Relaxed structures from a DFT study of the asymmetric 55.9° tilt grain boundary about [110], (-1 1 11)/(-7 7 5) in bcc Mo

They can include metastable forms and reference structures, such as a clean host or a free molecule. Learned potentials proposed many of the starting structures, and made any amorphous part.

A form of the boundary (Mo343), relaxed in r2SCAN:
343
Lattice="4.4559 0 0.0006 2.2279 24.709 0.0111 -0.0058 2.4736 49.2262" pbc="T T T"
Mo 5.571 17.989 0.099
Mo 3.342 4.511 0.2
Mo 3.343 15.776 0.385
Mo 1.114 2.304 0.5
Mo 5.571 13.563 0.649
Mo 3.343 0.101 0.787
Mo 3.343 11.35 0.911
Mo 3.342 22.606 1.072
Mo 1.114 9.134 1.168
Mo 5.571 20.395 1.363
Mo 3.343 6.92 1.461
Mo 3.343 18.185 1.661
Mo 1.115 4.708 1.759
Mo 5.571 15.977 1.952
Mo 3.343 2.503 2.065
Mo 3.344 13.767 2.219
Mo 1.115 0.301 2.355
Mo 1.116 11.555 2.472
Mo 5.571 22.804 2.635
Mo 3.343 9.338 2.733
Mo 3.343 20.594 2.926
Mo 1.116 7.119 3.009
Mo 5.571 18.383 3.22
Mo 3.344 4.906 3.326
Mo 3.344 16.178 3.518
Mo 1.116 2.704 3.643
Mo 5.572 13.972 3.777
Mo 3.344 0.504 3.929
Mo 3.344 11.762 4.032
Mo 3.344 23.007 4.203
Mo 1.116 9.543 4.277
Mo 5.572 20.791 4.48
Mo 3.344 7.32 4.569
Mo 3.344 18.579 4.788
Mo 1.116 5.102 4.877
Mo 5.572 16.376 5.091
Mo 3.344 2.904 5.216
Mo 3.344 14.175 5.356
Mo 1.117 0.705 5.501
Mo 1.116 11.967 5.594
Mo 3.344 9.748 5.841
Mo 5.572 23.208 5.761
Mo 3.344 20.987 6.046
Mo 1.117 7.518 6.1
Mo 5.572 18.773 6.339
Mo 3.344 5.305 6.451
Mo 3.344 16.573 6.674
Mo 1.116 3.11 6.81
Mo 5.572 14.374 6.919
Mo 3.344 0.917 7.084
Mo 3.345 12.174 7.165
Mo 3.344 23.41 7.324
Mo 1.117 9.951 7.369
Mo 5.572 21.182 7.581
Mo 3.345 7.731 7.656
Mo 3.344 18.96 7.918
Mo 1.117 5.497 7.968
Mo 5.572 16.766 8.252
Mo 3.344 3.31 8.401
Mo 3.345 14.579 8.525
Mo 1.117 1.13 8.666
Mo 1.117 12.365 8.72
Mo 3.345 10.153 8.939
Mo 5.572 23.611 8.867
Mo 1.117 7.961 9.142
Mo 3.344 21.381 9.144
Mo 5.572 19.134 9.443
Mo 3.345 5.708 9.529
Mo 3.344 16.955 9.86
Mo 1.116 3.535 10.041
Mo 5.573 14.773 10.09
Mo 3.344 1.332 10.254
Mo 3.345 12.553 10.289
Mo 1.118 10.349 10.442
Mo 3.344 23.8 10.406
Mo 5.571 21.58 10.645
Mo 3.346 8.106 10.729
Mo 1.117 5.996 10.915
Mo 3.344 19.328 11.01
Mo 5.572 17.17 11.465
Mo 3.346 14.952 11.72
Mo 1.116 1.48 11.822
Mo 3.345 3.846 11.769
Mo 1.118 12.714 11.832
Mo 5.572 23.949 11.932
Mo 3.347 10.432 12.055
Mo 1.118 8.227 12.161
Mo 3.344 21.674 12.222
Mo 5.57 19.603 12.434
Mo 1.117 5.264 13.212
Mo 5.575 15.188 13.183
Mo 3.345 17.423 13.327
Mo 3.346 1.588 13.405
Mo 3.347 6.707 13.415
Mo 1.119 10.576 13.42
Mo 3.346 12.752 13.387
Mo 3.345 23.949 13.447
Mo 5.572 21.769 13.696
Mo 1.116 2.902 14.241
Mo 1.118 8.128 14.641
Mo 5.576 18.482 14.594
Mo 5.575 13.222 14.754
Mo 3.345 4.32 14.921
Mo 5.573 23.986 14.942
Mo 3.347 9.613 15.089
Mo 3.346 14.871 15.113
Mo 3.346 19.999 15.062
Mo 3.345 25.369 15.635
Mo 1.117 5.746 15.733
Mo 5.574 16.194 15.819
Mo 1.117 10.961 15.97
Mo 5.573 21.394 16.173
Mo 3.344 2.01 16.284
Mo 3.345 7.143 16.401
Mo 3.346 17.628 16.507
Mo 3.346 12.387 16.574
Mo 3.344 22.846 16.739
Mo 1.116 3.399 16.98
Mo 1.117 8.57 17.157
Mo 5.573 13.847 17.26
Mo 5.572 19.01 17.293
Mo 5.572 24.266 17.571
Mo 3.344 4.775 17.682
Mo 3.344 9.969 17.852
Mo 3.345 15.239 17.873
Mo 3.345 20.417 17.989
Mo 1.115 0.961 18.256
Mo 1.115 6.167 18.412
Mo 1.116 11.396 18.563
Mo 5.573 16.646 18.561
Mo 5.571 21.827 18.75
Mo 3.343 2.374 18.959
Mo 3.344 7.576 19.114
Mo 3.344 12.813 19.226
Mo 3.344 18.029 19.279
Mo 3.343 23.222 19.472
Mo 1.115 3.761 19.676
Mo 1.116 8.982 19.845
Mo 5.572 14.231 19.906
Mo 5.571 19.426 20
Mo 5.571 24.648 20.206
Mo 3.343 5.173 20.391
Mo 3.343 10.391 20.53
Mo 3.343 15.63 20.585
Mo 3.343 20.827 20.722
Mo 1.115 1.342 20.934
Mo 1.115 6.57 21.103
Mo 1.115 11.806 21.23
Mo 5.57 17.029 21.297
Mo 5.57 22.232 21.459
Mo 3.343 2.756 21.658
Mo 3.343 7.981 21.821
Mo 3.343 13.215 21.915
Mo 3.343 18.428 22.001
Mo 3.343 23.64 22.182
Mo 1.115 4.164 22.372
Mo 1.115 9.385 22.521
Mo 5.571 14.619 22.605
Mo 5.57 19.827 22.722
Mo 5.57 25.048 22.909
Mo 3.343 5.57 23.09
Mo 3.343 10.795 23.225
Mo 3.342 16.021 23.304
Mo 3.342 21.232 23.445
Mo 1.115 1.75 23.628
Mo 1.115 6.977 23.801
Mo 1.115 12.197 23.92
Mo 5.571 17.42 24.008
Mo 5.57 22.64 24.16
Mo 3.343 3.159 24.345
Mo 3.343 8.38 24.509
Mo 3.342 13.602 24.613
Mo 3.342 18.824 24.716
Mo 3.342 24.045 24.88
Mo 1.114 4.564 25.065
Mo 1.114 9.784 25.218
Mo 5.57 15.007 25.305
Mo 5.57 20.227 25.424
Mo 5.57 25.454 25.597
Mo 3.343 5.972 25.78
Mo 3.342 11.183 25.921
Mo 3.342 16.409 26.001
Mo 3.342 21.634 26.135
Mo 1.114 2.156 26.316
Mo 1.114 7.377 26.503
Mo 1.114 12.585 26.62
Mo 5.569 17.819 26.704
Mo 5.569 23.04 26.853
Mo 3.342 3.564 27.043
Mo 3.342 8.776 27.224
Mo 3.342 13.989 27.31
Mo 3.341 19.223 27.404
Mo 3.342 24.448 27.567
Mo 1.114 4.972 27.766
Mo 1.114 10.175 27.928
Mo 5.569 15.398 27.995
Mo 5.569 20.634 28.123
Mo 5.57 25.862 28.291
Mo 3.342 6.378 28.503
Mo 3.341 11.574 28.64
Mo 3.341 16.813 28.695
Mo 3.341 22.031 28.834
Mo 1.114 2.556 29.019
Mo 1.113 7.778 29.225
Mo 1.113 12.973 29.319
Mo 5.569 18.223 29.381
Mo 5.569 23.443 29.549
Mo 3.342 3.982 29.754
Mo 3.341 9.175 29.946
Mo 3.34 14.391 29.999
Mo 3.341 19.628 30.111
Mo 3.342 24.83 30.267
Mo 1.114 5.377 30.475
Mo 1.112 10.558 30.664
Mo 5.568 15.809 30.662
Mo 5.569 21.037 30.813
Mo 5.569 26.243 30.969
Mo 3.34 6.787 31.236
Mo 3.34 11.965 31.352
Mo 3.34 17.235 31.373
Mo 3.341 22.429 31.543
Mo 1.113 2.938 31.654
Mo 1.112 8.194 31.932
Mo 1.111 13.358 31.965
Mo 5.568 18.634 32.068
Mo 5.569 23.805 32.245
Mo 3.341 4.358 32.486
Mo 3.338 9.576 32.718
Mo 3.339 14.817 32.652
Mo 3.34 20.061 32.824
Mo 3.34 25.194 32.941
Mo 1.111 5.81 33.052
Mo 5.567 16.243 33.255
Mo 1.111 11.01 33.406
Mo 5.568 21.458 33.492
Mo 3.34 1.835 33.59
Mo 3.339 12.333 34.112
Mo 3.338 17.591 34.136
Mo 3.339 7.205 34.163
Mo 1.112 3.218 34.283
Mo 3.34 22.885 34.304
Mo 1.11 13.982 34.471
Mo 1.108 8.722 34.631
Mo 5.567 19.076 34.584
Mo 5.569 24.302 34.984
Mo 1.113 5.435 35.529
Mo 3.339 3.255 35.778
Mo 3.339 14.452 35.838
Mo 5.565 16.628 35.805
Mo 3.338 20.497 35.81
Mo 3.339 25.616 35.82
Mo 3.339 9.781 35.898
Mo 1.109 12.016 36.043
Mo 5.567 21.94 36.013
Mo 1.115 7.601 36.791
Mo 3.341 5.53 37.003
Mo 5.566 18.977 37.064
Mo 3.337 16.772 37.17
Mo 1.113 3.255 37.294
Mo 5.566 14.49 37.394
Mo 5.568 25.724 37.403
Mo 3.338 12.252 37.505
Mo 3.339 23.358 37.456
Mo 1.112 10.034 37.76
Mo 3.341 7.876 38.216
Mo 5.568 21.208 38.31
Mo 3.338 19.098 38.496
Mo 1.113 5.624 38.58
Mo 3.34 3.404 38.819
Mo 5.567 16.855 38.783
Mo 3.339 14.651 38.936
Mo 3.34 25.872 38.971
Mo 1.112 12.431 39.135
Mo 5.568 23.669 39.184
Mo 3.34 10.249 39.366
Mo 3.34 21.497 39.697
Mo 1.113 8.07 39.782
Mo 3.341 5.823 40.081
Mo 5.568 19.243 40.083
Mo 3.34 17.051 40.287
Mo 1.113 3.593 40.358
Mo 5.567 14.839 40.505
Mo 5.568 26.074 40.559
Mo 3.34 12.625 40.7
Mo 3.34 23.894 40.824
Mo 1.112 10.438 40.973
Mo 3.341 8.244 41.307
Mo 5.568 21.707 41.257
Mo 1.112 6.023 41.645
Mo 3.34 19.474 41.569
Mo 3.34 3.794 41.901
Mo 5.567 17.253 41.856
Mo 3.339 15.03 42.061
Mo 3.34 26.287 42.141
Mo 1.112 12.83 42.306
Mo 5.568 24.094 42.415
Mo 3.34 10.631 42.551
Mo 3.34 21.899 42.774
Mo 1.112 8.432 42.886
Mo 5.568 19.686 43.125
Mo 3.34 6.217 43.179
Mo 3.341 17.456 43.385
Mo 1.112 3.996 43.464
Mo 5.568 15.237 43.631
Mo 5.568 26.499 43.724
Mo 3.34 13.029 43.869
Mo 3.34 24.3 44.009
Mo 1.112 10.828 44.134
Mo 5.569 22.102 44.348
Mo 3.34 8.625 44.437
Mo 1.113 6.413 44.746
Mo 3.341 19.884 44.656
Mo 5.569 17.661 44.949
Mo 3.341 4.197 45.022
Mo 3.34 15.442 45.193
Mo 3.341 26.7 45.296
Mo 1.113 13.232 45.448
Mo 5.568 24.5 45.582
Mo 3.341 11.026 45.708
Mo 3.341 22.298 45.899
Mo 1.113 8.821 46.005
Mo 5.569 20.085 46.216
Mo 3.341 6.611 46.3
Mo 3.341 17.866 46.492
Mo 1.114 4.4 46.59
Mo 5.569 15.649 46.753
Mo 5.569 26.903 46.87
Mo 3.341 13.437 47.006
Mo 3.342 24.701 47.16
Mo 1.113 11.228 47.273
Mo 5.57 22.496 47.466
Mo 3.341 9.019 47.565
Mo 3.342 20.284 47.765
Mo 1.114 6.809 47.862
Mo 5.57 18.07 48.057
Mo 3.342 4.598 48.153
Mo 3.342 15.854 48.315
Mo 3.342 27.103 48.438
Mo 1.114 13.641 48.576
Mo 5.57 24.901 48.725
Mo 3.342 11.428 48.84
Mo 3.343 22.693 49.025
Mo 1.114 9.215 49.126

A form of the boundary (Mo345), relaxed in r2SCAN:
345
Lattice="4.4559 0 0.0004 2.2279 24.709 -0.0102 -0.0143 3.0169 49.5224" pbc="T T T"
Mo 5.57 17.986 0.106
Mo 3.342 4.508 0.184
Mo 3.342 15.77 0.379
Mo 1.114 2.298 0.478
Mo 5.57 13.56 0.649
Mo 3.342 0.1 0.785
Mo 3.342 11.351 0.915
Mo 3.342 22.611 1.085
Mo 1.114 9.14 1.181
Mo 5.57 20.402 1.378
Mo 3.342 6.925 1.452
Mo 1.114 4.706 1.735
Mo 3.342 18.187 1.662
Mo 5.57 15.973 1.938
Mo 3.343 2.498 2.052
Mo 3.343 13.764 2.22
Mo 1.114 0.3 2.368
Mo 1.115 11.557 2.479
Mo 3.343 9.347 2.743
Mo 5.57 22.81 2.663
Mo 3.343 20.602 2.939
Mo 1.115 7.13 2.999
Mo 5.571 18.384 3.216
Mo 3.343 4.91 3.3
Mo 3.343 16.171 3.505
Mo 1.115 2.696 3.606
Mo 5.571 13.964 3.781
Mo 3.343 0.499 3.947
Mo 3.342 11.757 4.044
Mo 3.343 23.009 4.232
Mo 1.114 9.547 4.297
Mo 5.571 20.799 4.498
Mo 3.342 7.332 4.562
Mo 1.115 5.107 4.834
Mo 3.343 18.578 4.78
Mo 5.571 16.364 5.061
Mo 3.343 2.895 5.185
Mo 3.343 14.162 5.362
Mo 1.115 0.701 5.543
Mo 1.116 11.961 5.614
Mo 5.571 23.218 5.817
Mo 3.344 9.758 5.873
Mo 1.115 7.538 6.097
Mo 3.343 20.998 6.059
Mo 5.571 18.772 6.319
Mo 3.343 5.323 6.395
Mo 3.343 16.554 6.64
Mo 1.115 3.091 6.707
Mo 5.571 14.355 6.922
Mo 3.343 0.905 7.136
Mo 3.343 12.159 7.193
Mo 1.115 9.948 7.418
Mo 3.343 23.43 7.393
Mo 5.571 21.197 7.597
Mo 3.343 7.744 7.668
Mo 1.115 5.554 7.888
Mo 3.343 18.962 7.89
Mo 5.571 16.738 8.186
Mo 3.343 3.306 8.274
Mo 3.343 14.554 8.523
Mo 1.115 1.13 8.778
Mo 1.116 12.348 8.766
Mo 3.344 10.139 9.01
Mo 5.571 23.624 8.979
Mo 3.344 21.374 9.137
Mo 1.116 7.949 9.178
Mo 5.571 19.127 9.401
Mo 3.343 5.712 9.479
Mo 1.115 3.62 9.661
Mo 3.344 16.914 9.763
Mo 5.572 14.752 10.084
Mo 3.345 12.543 10.336
Mo 3.343 1.415 10.494
Mo 1.116 10.324 10.525
Mo 3.342 23.767 10.537
Mo 5.57 21.519 10.649
Mo 3.344 8.065 10.791
Mo 1.114 5.853 10.924
Mo 3.343 19.234 10.969
Mo 5.571 17.122 11.31
Mo 3.344 14.993 11.735
Mo 1.115 2.744 11.905
Mo 1.117 12.759 11.894
Mo 3.343 4.194 12.136
Mo 5.571 23.839 12.126
Mo 1.117 8.21 12.174
Mo 3.345 10.444 12.153
Mo 3.343 21.529 12.158
Mo 5.571 19.389 12.406
Mo 3.341 25.114 12.978
Mo 5.572 15.378 13.197
Mo 1.115 5.613 13.372
Mo 1.117 10.71 13.503
Mo 3.343 12.877 13.453
Mo 3.342 1.812 13.656
Mo 3.341 17.452 13.724
Mo 5.569 21.52 13.665
Mo 3.343 7.07 13.769
Mo 3.341 22.857 14.375
Mo 1.112 3.219 14.457
Mo 1.111 8.412 14.733
Mo 5.572 13.456 14.815
Mo 5.569 18.766 14.811
Mo 5.568 24.193 15.015
Mo 3.341 4.617 15.128
Mo 3.342 9.899 15.246
Mo 3.342 15.086 15.201
Mo 3.339 20.269 15.403
Mo 3.34 25.579 15.711
Mo 1.112 6.03 15.885
Mo 5.568 16.411 15.953
Mo 1.111 11.232 16.075
Mo 5.567 21.688 16.275
Mo 3.339 2.241 16.411
Mo 3.339 7.42 16.582
Mo 3.341 12.64 16.685
Mo 3.34 17.837 16.668
Mo 3.339 23.112 16.979
Mo 1.111 3.626 17.139
Mo 1.111 8.84 17.296
Mo 5.568 14.088 17.368
Mo 5.566 19.252 17.442
Mo 5.566 24.52 17.68
Mo 3.339 5.03 17.841
Mo 3.338 10.243 17.993
Mo 3.339 15.474 18.01
Mo 3.338 20.646 18.168
Mo 1.11 1.205 18.398
Mo 1.11 6.43 18.572
Mo 1.11 11.658 18.692
Mo 5.567 16.876 18.714
Mo 5.566 22.072 18.912
Mo 3.338 2.614 19.113
Mo 3.338 7.84 19.261
Mo 3.339 13.069 19.358
Mo 3.338 18.262 19.429
Mo 3.337 23.481 19.649
Mo 1.11 4.016 19.824
Mo 1.11 9.243 19.983
Mo 5.566 14.477 20.044
Mo 5.565 19.665 20.162
Mo 5.565 24.901 20.373
Mo 3.337 5.424 20.541
Mo 3.338 10.653 20.668
Mo 3.338 15.874 20.735
Mo 3.337 21.069 20.893
Mo 1.11 1.598 21.089
Mo 1.11 6.828 21.248
Mo 1.11 12.063 21.366
Mo 5.566 17.271 21.451
Mo 5.565 22.476 21.62
Mo 3.337 3.009 21.802
Mo 3.337 8.237 21.961
Mo 3.337 13.468 22.058
Mo 3.337 18.669 22.162
Mo 3.337 23.888 22.337
Mo 1.11 4.417 22.516
Mo 1.11 9.643 22.664
Mo 5.566 14.867 22.754
Mo 5.565 20.071 22.881
Mo 5.565 25.298 23.055
Mo 3.338 5.824 23.231
Mo 3.338 11.049 23.365
Mo 3.337 16.267 23.459
Mo 3.336 21.477 23.597
Mo 1.109 2 23.774
Mo 1.11 7.231 23.944
Mo 1.109 12.451 24.063
Mo 5.565 17.666 24.163
Mo 5.565 22.886 24.315
Mo 3.337 3.41 24.492
Mo 3.337 8.633 24.651
Mo 3.337 13.852 24.762
Mo 3.336 19.072 24.873
Mo 3.337 24.295 25.032
Mo 1.109 4.819 25.209
Mo 1.109 10.039 25.361
Mo 5.565 15.254 25.461
Mo 5.564 20.473 25.579
Mo 5.564 25.705 25.75
Mo 3.337 6.228 25.927
Mo 3.337 11.438 26.064
Mo 3.336 16.656 26.159
Mo 3.336 21.881 26.293
Mo 1.109 2.407 26.468
Mo 1.109 7.634 26.643
Mo 1.108 12.838 26.77
Mo 5.564 18.062 26.859
Mo 5.564 23.288 27.007
Mo 3.337 3.817 27.186
Mo 3.337 9.036 27.362
Mo 3.336 14.237 27.465
Mo 3.336 19.468 27.563
Mo 3.336 24.696 27.722
Mo 1.109 5.229 27.904
Mo 1.108 10.433 28.073
Mo 5.563 15.642 28.158
Mo 5.564 20.877 28.276
Mo 5.564 26.107 28.435
Mo 3.337 6.636 28.631
Mo 3.336 11.831 28.788
Mo 3.336 17.052 28.855
Mo 3.336 22.281 28.983
Mo 1.108 2.804 29.151
Mo 1.109 8.04 29.362
Mo 1.108 13.228 29.48
Mo 5.564 18.462 29.541
Mo 5.564 23.689 29.699
Mo 3.337 4.224 29.875
Mo 3.336 9.443 30.095
Mo 3.335 14.636 30.166
Mo 3.336 19.865 30.263
Mo 3.336 25.091 30.41
Mo 1.108 5.633 30.611
Mo 1.107 10.829 30.81
Mo 5.564 16.047 30.832
Mo 5.564 21.275 30.952
Mo 5.564 26.5 31.126
Mo 3.336 7.059 31.356
Mo 3.335 12.231 31.513
Mo 3.336 17.462 31.531
Mo 3.335 22.675 31.683
Mo 1.108 3.185 31.844
Mo 1.108 8.453 32.082
Mo 1.106 13.617 32.155
Mo 5.563 18.865 32.228
Mo 5.563 24.079 32.385
Mo 3.335 4.593 32.544
Mo 3.333 15.065 32.838
Mo 3.334 9.868 32.856
Mo 3.335 20.285 32.941
Mo 3.335 25.464 33.113
Mo 1.107 6.017 33.249
Mo 5.563 16.473 33.448
Mo 1.106 11.294 33.571
Mo 5.562 21.675 33.639
Mo 3.334 2.126 33.813
Mo 3.335 7.436 34.121
Mo 3.332 12.619 34.322
Mo 3.331 17.806 34.278
Mo 3.333 23.088 34.395
Mo 1.106 3.512 34.508
Mo 1.105 8.939 34.712
Mo 1.102 14.249 34.708
Mo 5.563 19.293 34.791
Mo 3.333 4.848 35.148
Mo 5.562 24.486 35.067
Mo 3.333 10.253 35.799
Mo 3.331 20.635 35.755
Mo 1.104 6.185 35.859
Mo 3.332 25.893 35.867
Mo 5.557 16.995 36.021
Mo 3.331 14.828 36.07
Mo 5.559 22.092 36.152
Mo 1.102 12.327 36.326
Mo 3.333 2.591 36.546
Mo 1.103 8.316 37.118
Mo 5.557 19.495 37.35
Mo 1.103 3.866 37.397
Mo 3.331 6.176 37.366
Mo 3.329 17.261 37.37
Mo 3.331 23.511 37.388
Mo 5.557 14.946 37.629
Mo 5.559 24.961 37.619
Mo 3.33 12.712 37.789
Mo 1.103 10.583 38.213
Mo 3.33 8.471 38.554
Mo 5.56 21.852 38.6
Mo 3.33 19.64 38.733
Mo 1.104 6.186 38.875
Mo 3.331 3.938 38.987
Mo 5.558 17.381 38.999
Mo 3.331 26.29 39.029
Mo 3.329 15.162 39.187
Mo 1.102 12.953 39.44
Mo 3.33 10.791 39.76
Mo 5.559 24.085 39.863
Mo 3.33 21.993 40.045
Mo 1.103 8.578 40.123
Mo 5.558 19.756 40.346
Mo 3.33 6.331 40.387
Mo 1.103 4.081 40.545
Mo 3.33 17.566 40.514
Mo 5.559 26.575 40.745
Mo 5.558 15.357 40.757
Mo 3.331 13.151 41.001
Mo 1.103 10.967 41.338
Mo 3.331 24.399 41.25
Mo 3.331 8.743 41.634
Mo 5.559 22.151 41.636
Mo 1.103 6.508 41.927
Mo 3.331 19.961 41.856
Mo 3.331 4.275 42.13
Mo 5.559 17.757 42.106
Mo 3.331 15.546 42.331
Mo 3.331 26.8 42.388
Mo 1.103 13.35 42.602
Mo 5.559 24.614 42.816
Mo 3.331 11.151 42.884
Mo 3.331 22.382 43.128
Mo 1.103 8.933 43.204
Mo 5.558 20.167 43.427
Mo 3.331 6.707 43.465
Mo 1.103 4.487 43.707
Mo 3.33 17.947 43.651
Mo 5.558 15.744 43.91
Mo 5.559 27.004 43.981
Mo 3.33 13.543 44.162
Mo 3.331 24.81 44.339
Mo 1.103 11.341 44.463
Mo 3.331 9.127 44.744
Mo 5.559 22.598 44.69
Mo 1.103 6.906 45.025
Mo 3.332 20.373 44.961
Mo 5.56 18.157 45.227
Mo 3.331 4.696 45.292
Mo 3.331 15.948 45.48
Mo 3.331 27.206 45.576
Mo 1.103 13.741 45.743
Mo 5.559 25.009 45.917
Mo 3.331 11.534 46.019
Mo 3.331 22.795 46.224
Mo 1.103 9.321 46.307
Mo 5.559 20.575 46.525
Mo 3.331 7.103 46.585
Mo 3.331 18.358 46.78
Mo 1.104 4.895 46.861
Mo 5.559 16.148 47.045
Mo 5.56 27.405 47.155
Mo 3.331 13.941 47.304
Mo 3.331 25.207 47.472
Mo 1.104 11.732 47.586
Mo 5.559 22.999 47.789
Mo 3.332 9.518 47.861
Mo 1.104 7.303 48.146
Mo 3.332 20.78 48.071
Mo 5.56 18.565 48.343
Mo 3.332 5.094 48.439
Mo 3.332 16.354 48.608
Mo 3.332 27.605 48.738
Mo 1.103 14.145 48.875
Mo 5.56 25.407 49.046
Mo 3.331 11.935 49.145
Mo 3.332 23.197 49.34
Mo 1.104 9.719 49.417
